Relaxed structures: P-4m2 AlInP2(100) [zincblende (110)] on Pnma Ca2SiO4(100)

3 cells of AlInP2(100) on 2 of Ca2SiO4(100), with [011] along [010]; the film is strained by +3.4% and −3.0% in the plane and +0.3% along its normal. The learned potential PET-MAD placed the film on the substrate, for up to three pairs of terminations. DFT then relaxed up to 6 Å on each side of the interface, with the rest of the substrate held and the rest of the film rigid, and the same atoms of each slab alone.

The interface (15 Al, 32 Ca, 15 In, 64 O, 30 P and 16 Si atoms), relaxed in r2SCAN+rVV10:
172
Lattice="0 6.7451 0 -10.1446 0 0 0 0 56" pbc="T T F"
Ca -7.854 5.062 7.239
Ca -2.782 5.062 7.239
O -8.616 0.314 7.597
O -3.544 0.314 7.597
O -8.613 3.062 7.599
O -3.54 3.062 7.599
Si -8.037 1.687 8.296
Si -2.964 1.687 8.296
O -6.439 1.685 8.497
O -1.367 1.685 8.497
O -6.551 5.06 8.932
O -1.479 5.06 8.932
Ca -5.129 0.055 9.368
Ca -0.057 0.055 9.368
Ca -5.128 3.319 9.366
Ca -0.056 3.319 9.366
O -8.737 1.686 9.811
O -3.665 1.686 9.811
O -8.87 5.059 10.326
O -3.797 5.059 10.326
Si -7.254 5.059 10.454
Si -2.182 5.059 10.454
O -6.603 3.753 11.187
O -1.531 3.753 11.187
O -6.604 6.364 11.189
O -1.532 6.364 11.189
Ca -7.573 1.687 11.758
Ca -2.501 1.687 11.758
Ca -10.091 5.059 12.456
Ca -5.019 5.059 12.456
O -9.117 0.372 13.086
O -4.044 0.372 13.086
O -9.117 3 13.086
O -4.044 3 13.086
Si -9.779 1.686 13.825
Si -4.707 1.686 13.825
O -6.332 1.686 13.867
O -1.26 1.686 13.867
O -6.099 5.059 14.469
O -1.026 5.059 14.469
Ca -7.609 0 14.906
Ca -2.536 0 14.906
Ca -7.609 3.373 14.906
Ca -2.536 3.373 14.906
O -9.118 1.686 15.344
O -4.046 1.686 15.344
O -8.884 5.059 15.945
O -3.812 5.059 15.945
Si -5.438 5.059 15.988
Si -0.366 5.059 15.988
O -6.1 3.745 16.727
O -1.028 3.745 16.727
O -6.1 6.373 16.727
O -1.028 6.373 16.727
Ca -5.126 1.686 17.357
Ca -0.053 1.686 17.357
Ca -7.662 5.059 18.043
Ca -2.59 5.059 18.043
O -8.636 0.372 18.673
O -3.564 0.372 18.673
O -8.636 3 18.673
O -3.564 3 18.673
Si -7.974 1.686 19.412
Si -2.902 1.686 19.412
O -6.348 1.686 19.454
O -1.276 1.686 19.454
O -6.582 5.059 20.056
O -1.51 5.059 20.056
Ca -5.072 0 20.493
Ca 0 0 20.493
Ca -5.072 3.373 20.493
Ca 0 3.373 20.493
O -8.635 1.686 20.931
O -3.563 1.686 20.931
O -8.869 5.059 21.532
O -3.796 5.059 21.532
Si -7.243 5.059 21.574
Si -2.17 5.059 21.574
O -6.581 3.745 22.313
O -1.508 3.745 22.313
O -6.581 6.373 22.313
O -1.508 6.373 22.313
Ca -7.555 1.686 22.943
Ca -2.483 1.686 22.943
Ca -5.042 5.052 23.629
Ca -10.094 5.07 23.659
O -9.134 0.374 24.199
O -4.065 0.388 24.191
O -4.061 2.997 24.154
O -9.155 2.996 24.289
Si -4.71 1.71 24.923
Si -9.8 1.654 24.971
O -1.276 1.669 25.023
O -6.325 1.66 25.065
O -6.26 4.961 25.507
O -0.995 5.283 25.844
Ca -2.513 3.449 25.983
Ca -7.664 6.623 26.039
Ca -2.644 6.732 25.959
Ca -7.639 3.324 26.108
O -3.956 1.736 26.412
O -9.154 1.582 26.508
O -3.882 5.048 26.682
Si -5.471 5.012 26.987
O -8.862 4.945 27.09
Si -0.297 4.952 27.299
O -6.029 6.398 27.628
O -5.991 3.659 27.744
O -1.028 3.568 27.753
Ca -5.284 1.615 28.116
Ca -0.056 1.733 28.4
O -0.667 6.147 28.502
Al -0.975 5.659 30.22
P -3.385 5.997 30.25
P -9.851 3.642 30.518
P -6.597 1.482 30.608
Al -7.609 3.51 31.069
Al -4.332 1.119 31.248
P -0.085 0.095 32.359
In -4.112 4.924 32.469
In -7.703 0.324 32.585
In -0.687 2.536 32.567
P -3.265 2.56 32.705
P -6.655 4.797 32.724
Al -0.752 5.969 34.526
P -6.595 1.526 34.573
Al -4.155 1.473 34.64
Al -7.523 3.696 34.648
P -9.938 3.785 34.596
P -3.179 6.054 34.571
P -10.115 0.24 36.605
In -7.555 0.37 36.606
P -3.352 2.488 36.605
In -0.792 2.618 36.606
P -6.734 4.737 36.605
In -4.173 4.866 36.606
Al -4.137 1.469 38.611
P -6.559 1.554 38.612
Al -7.519 3.717 38.611
P -9.94 3.802 38.612
Al -0.755 5.965 38.611
P -3.177 6.051 38.612
P -10.115 0.24 40.617
In -7.555 0.37 40.618
P -3.352 2.488 40.617
In -0.792 2.618 40.618
P -6.734 4.737 40.617
In -4.173 4.866 40.618
Al -4.137 1.469 42.624
P -6.559 1.554 42.624
Al -7.519 3.717 42.624
P -9.94 3.802 42.624
Al -0.755 5.965 42.624
P -3.177 6.051 42.624
P -10.134 0.217 44.642
In -7.568 0.358 44.599
P -3.371 2.465 44.642
In -0.805 2.606 44.599
P -6.753 4.713 44.642
In -4.187 4.855 44.599
P -6.564 1.53 46.644
P -9.945 3.778 46.644
P -3.182 6.026 46.644
Al -4.138 1.441 46.687
Al -7.52 3.689 46.687
Al -0.757 5.938 46.687
In -7.824 0.045 48.213
In -1.061 2.294 48.213
In -4.442 4.542 48.213
P -0.098 0.082 48.781
P -3.479 2.331 48.781
P -6.861 4.579 48.781

The strained slab of P-4m2 AlInP2(100) [zincblende (110)] alone (15 Al, 15 In and 30 P atoms), relaxed in r2SCAN+rVV10:
60
Lattice="0 6.7451 0 -10.1446 0 0 0 0 32" pbc="T T F"
P -6.629 1.484 6.785
P -10.011 3.731 6.787
P -3.248 5.979 6.785
Al -4.367 1.19 7.445
Al -7.749 3.439 7.445
Al -0.985 5.686 7.446
In -7.545 0.395 8.917
In -0.782 2.643 8.918
In -4.164 4.891 8.918
P -10.107 0.272 9.079
P -3.344 2.52 9.08
P -6.727 4.769 9.079
P -6.586 1.554 11.007
P -9.968 3.802 11.007
P -3.206 6.049 11.007
Al -4.161 1.474 11.06
Al -7.543 3.723 11.06
Al -0.781 5.971 11.06
P -10.125 0.257 13.039
In -7.564 0.387 13.04
P -3.362 2.505 13.039
In -0.801 2.635 13.04
P -6.743 4.754 13.039
In -4.183 4.884 13.04
Al -4.146 1.486 15.045
P -6.568 1.571 15.046
Al -7.528 3.734 15.045
P -9.95 3.82 15.046
Al -0.765 5.983 15.045
P -3.187 6.068 15.046
P -10.125 0.257 17.051
In -7.564 0.387 17.052
P -3.362 2.505 17.051
In -0.801 2.635 17.052
P -6.743 4.754 17.051
In -4.183 4.884 17.052
Al -4.146 1.486 19.058
P -6.568 1.571 19.058
Al -7.528 3.734 19.058
P -9.95 3.82 19.058
Al -0.765 5.983 19.058
P -3.187 6.068 19.058
In -7.578 0.375 21.032
In -0.815 2.624 21.032
In -4.196 4.872 21.032
P -10.143 0.234 21.076
P -3.38 2.482 21.076
P -6.762 4.731 21.076
P -6.573 1.547 23.078
Al -4.147 1.458 23.121
Al -7.529 3.707 23.121
P -9.955 3.795 23.078
P -3.192 6.044 23.078
Al -0.766 5.955 23.121
In -7.833 0.063 24.647
In -1.07 2.311 24.647
In -4.452 4.56 24.647
P -0.107 0.1 25.215
P -3.489 2.348 25.215
P -6.87 4.596 25.215

The interface (15 Al, 32 Ca, 15 In, 64 O, 30 P and 16 Si atoms), relaxed in r2SCAN+rVV10:
172
Lattice="0 6.7451 0 -10.1446 0 0 0 0 56" pbc="T T F"
Ca -7.854 5.062 7.293
Ca -2.782 5.062 7.293
O -8.616 0.314 7.65
O -3.544 0.314 7.65
O -8.613 3.062 7.653
O -3.54 3.062 7.653
Si -8.037 1.687 8.349
Si -2.964 1.687 8.349
O -6.439 1.685 8.55
O -1.367 1.685 8.55
O -6.551 5.06 8.985
O -1.479 5.06 8.985
Ca -5.129 0.055 9.422
Ca -0.057 0.055 9.422
Ca -5.128 3.319 9.419
Ca -0.056 3.319 9.419
O -8.737 1.686 9.864
O -3.665 1.686 9.864
O -8.87 5.059 10.38
O -3.797 5.059 10.38
Si -7.254 5.059 10.508
Si -2.182 5.059 10.508
O -6.603 3.753 11.241
O -1.531 3.753 11.241
O -6.604 6.364 11.243
O -1.532 6.364 11.243
Ca -7.573 1.687 11.812
Ca -2.501 1.687 11.812
Ca -10.091 5.059 12.51
Ca -5.019 5.059 12.51
O -9.117 0.372 13.14
O -4.044 0.372 13.14
O -9.117 3 13.14
O -4.044 3 13.14
Si -9.779 1.686 13.879
O -6.332 1.686 13.921
Si -4.707 1.686 13.879
O -1.26 1.686 13.921
O -6.099 5.059 14.523
O -1.026 5.059 14.523
Ca -7.609 0 14.96
Ca -2.536 0 14.96
Ca -7.609 3.373 14.96
Ca -2.536 3.373 14.96
O -9.118 1.686 15.397
O -4.046 1.686 15.397
O -8.884 5.059 15.999
Si -5.438 5.059 16.041
O -3.812 5.059 15.999
Si -0.366 5.059 16.041
O -6.1 3.745 16.78
O -1.028 3.745 16.78
O -6.1 6.373 16.78
O -1.028 6.373 16.78
Ca -5.126 1.686 17.41
Ca -0.053 1.686 17.41
Ca -7.662 5.059 18.097
Ca -2.59 5.059 18.097
O -8.636 0.372 18.727
O -3.564 0.372 18.727
O -8.636 3 18.727
O -3.564 3 18.727
Si -7.974 1.686 19.466
O -6.348 1.686 19.508
Si -2.902 1.686 19.466
O -1.276 1.686 19.508
O -6.582 5.059 20.109
O -1.51 5.059 20.109
Ca -5.072 0 20.547
Ca 0 0 20.547
Ca -5.072 3.373 20.547
Ca 0 3.373 20.547
O -8.635 1.686 20.984
O -3.563 1.686 20.984
O -8.869 5.059 21.586
Si -7.243 5.059 21.628
O -3.796 5.059 21.586
Si -2.17 5.059 21.628
O -6.581 3.745 22.367
O -1.508 3.745 22.367
O -6.581 6.373 22.367
O -1.508 6.373 22.367
Ca -7.555 1.686 22.997
Ca -2.483 1.686 22.997
Ca -10.1 5.06 23.695
Ca -5.04 5.086 23.692
O -4.07 0.399 24.235
O -9.14 2.991 24.194
O -9.117 0.366 24.328
O -4.079 3.007 24.297
Si -9.769 1.711 24.992
Si -4.734 1.682 25.012
O -6.351 1.698 25.105
O -1.244 1.69 25.129
O -1.109 4.937 25.668
O -6.171 5.263 25.692
Ca -7.622 3.502 26.013
Ca -2.584 6.664 26.03
Ca -2.602 3.367 26.086
Ca -7.677 0.041 26.236
O -4.034 1.64 26.525
O -9.061 1.807 26.497
O -3.832 5.005 26.905
O -8.97 5.064 26.955
Si -5.413 5.055 27.15
Si -0.418 5.114 27.17
O -6.09 3.682 27.709
O -1.03 6.508 27.711
O -1.062 3.881 28.117
O -5.806 6.371 28.113
Ca -0.285 1.707 28.156
Ca -5.158 1.848 28.389
In -1.859 4.051 30.27
In -5.768 5.767 30.313
P -8.257 5.953 30.275
P -4.377 3.725 30.424
P -1.231 1.653 30.681
In -8.931 1.416 31.137
P -4.508 0.539 32.21
Al -5.181 2.798 32.428
Al -8.766 5.117 32.427
P -1.02 5.213 32.382
Al -2.096 0.574 32.512
P -7.641 3.008 32.486
In -2.006 3.987 34.394
P -7.955 6.1 34.444
In -5.387 6.229 34.371
P -1.215 1.6 34.473
In -8.783 1.733 34.466
P -4.552 3.839 34.464
Al -1.986 0.573 36.441
P -4.408 0.659 36.441
Al -5.368 2.822 36.441
P -7.79 2.907 36.441
Al -8.749 5.07 36.441
P -1.026 5.156 36.441
P -1.202 1.593 38.447
In -8.786 1.723 38.448
P -4.583 3.841 38.447
In -2.022 3.971 38.448
P -7.965 6.09 38.447
In -5.404 6.22 38.448
Al -1.986 0.573 40.454
P -4.408 0.659 40.454
Al -5.368 2.822 40.454
P -7.79 2.907 40.454
Al -8.749 5.07 40.454
P -1.026 5.156 40.454
P -1.202 1.593 42.46
In -8.786 1.723 42.461
P -4.583 3.841 42.46
In -2.022 3.971 42.461
P -7.965 6.09 42.46
In -5.404 6.22 42.461
Al -2 0.564 44.438
Al -5.382 2.812 44.438
Al -8.764 5.06 44.438
P -4.427 0.642 44.494
P -7.808 2.89 44.494
P -1.045 5.139 44.494
P -1.184 1.608 46.421
P -4.565 3.857 46.421
P -7.947 6.105 46.421
In -8.766 1.731 46.582
In -2.003 3.979 46.582
In -5.384 6.227 46.582
Al -2.208 0.277 48.054
Al -5.589 2.525 48.054
Al -8.971 4.774 48.054
P -4.471 0.569 48.715
P -7.852 2.818 48.715
P -1.089 5.066 48.715

The strained slab of P-4m2 AlInP2(100) [zincblende (110)] alone (15 Al, 15 In and 30 P atoms), relaxed in r2SCAN+rVV10:
60
Lattice="0 6.7451 0 -10.1446 0 0 0 0 32" pbc="T T F"
P -1.321 1.452 6.783
P -4.703 3.701 6.783
P -8.085 5.949 6.783
In -9.041 1.42 7.34
In -2.278 3.669 7.34
In -5.659 5.917 7.34
Al -1.985 0.58 8.875
P -4.412 0.659 8.921
Al -5.366 2.828 8.875
P -7.793 2.907 8.921
Al -8.748 5.077 8.875
P -1.03 5.156 8.921
P -1.22 1.584 10.927
P -4.602 3.833 10.927
P -7.984 6.081 10.927
In -8.801 1.723 10.955
In -2.038 3.971 10.955
In -5.42 6.22 10.955
Al -1.989 0.583 12.942
P -4.411 0.668 12.942
Al -5.371 2.831 12.942
P -7.793 2.916 12.942
Al -8.752 5.079 12.942
P -1.03 5.165 12.942
P -1.205 1.602 14.948
In -8.789 1.732 14.949
P -4.586 3.85 14.948
In -2.026 3.98 14.949
P -7.968 6.099 14.948
In -5.407 6.229 14.949
Al -1.989 0.583 16.955
P -4.411 0.668 16.955
Al -5.371 2.831 16.955
P -7.793 2.916 16.955
Al -8.752 5.079 16.955
P -1.03 5.165 16.955
P -1.205 1.602 18.96
In -8.789 1.732 18.962
P -4.586 3.85 18.96
In -2.026 3.98 18.962
P -7.968 6.099 18.96
In -5.407 6.229 18.962
Al -2.004 0.573 20.939
Al -5.385 2.821 20.939
Al -8.767 5.07 20.939
P -4.43 0.651 20.994
P -7.811 2.899 20.994
P -1.048 5.148 20.994
P -1.187 1.617 22.922
P -4.569 3.866 22.922
P -7.95 6.114 22.922
In -8.769 1.74 23.083
In -2.006 3.988 23.083
In -5.388 6.237 23.083
Al -2.211 0.286 24.555
Al -5.592 2.534 24.555
Al -8.974 4.783 24.555
P -4.474 0.579 25.216
P -7.855 2.827 25.216
P -1.092 5.075 25.216
